Relaxed point defects in Ba2ZnTaO6 (Fm-3m)

Each is one defect in a periodic cell, named by the atoms that it adds and removes. Nearby atoms may have rearranged, and its site needn't be the most stable one. Unless it was free, the lattice is the bulk crystal's, which may come from another functional.

One O vacancy (Ba12O35Ta6Zn6, net moment 2.9 μB), relaxed in r2SCAN:
59
Lattice="8.163 4.0815 -4.0815 4.0815 -8.163 -4.0815 -8.163 4.0815 -4.0815" pbc="T T T"
O 4.274 0.009 -10.341
Ba 2.02 2.088 -10.165
O 4.099 -2.091 -8.168
O -0.072 -2.041 -8.176
O 8.176 -1.98 -8.18
O -1.962 0.02 -8.171
Ta 0.011 -0.009 -8.174
O 2.01 -0.041 -8.213
Zn 4.103 -0.006 -8.18
O 0.026 1.961 -8.179
O 4.093 2.118 -8.17
Zn 0.022 4.099 -8.157
O 2.103 4.062 -8.173
O 0.192 6.26 -8.172
O 6.185 0.01 -8.144
O 4.099 -4.079 -6.176
O 0.035 -0.014 -6.2
O 8.175 0.007 -6.2
Ba 6.102 2.002 -6.17
O 4.095 4.099 -6.183
O -0.082 -4.08 -6.124
O 8.188 -4.092 -6.082
Ba -2.034 -1.967 -6.07
Ba 2.074 -2.02 -6.116
Ba 6.135 -2.026 -6.11
O -4.067 0.014 -6.071
Ba -2.008 2.035 -6.143
Ba 2.053 2.029 -6.137
O -4.154 4.094 -6.122
O 0.017 4.087 -6.072
Ba -2.047 6.089 -6.089
Ba 2.038 6.075 -6.075
O 4.108 0.016 -6.042
O 4.27 -6.242 -4.088
Ta -0.003 -4.082 -4.105
O 1.994 -4.105 -4.127
Zn 4.117 -4.08 -4.095
O 0.014 -2.092 -4.095
O 4.116 -1.963 -4.068
Ta -4.084 0.023 -4.081
O -2.087 0.045 -4.058
Zn 0.036 0.013 -4.083
O 2.119 0.008 -4.101
Ta 4.092 0.011 -4.072
O -4.164 2.042 -4.083
O 4.106 2.001 -4.071
O 0.018 2.095 -4.083
Zn -3.907 4.086 -4.086
O -1.945 4.081 -4.081
Ta 0.024 4.085 -4.085
O 1.994 4.085 -4.085
Zn 4.028 4.086 -4.086
O 6.139 4.091 -4.091
Ta 7.968 4.09 -4.09
O 6.091 0.05 -4.04
Ba 2.047 -2.093 -2.114
Ba -2.048 2.085 -2.085
Ba 2.047 2.098 -2.098
O 0.189 0.007 -1.921
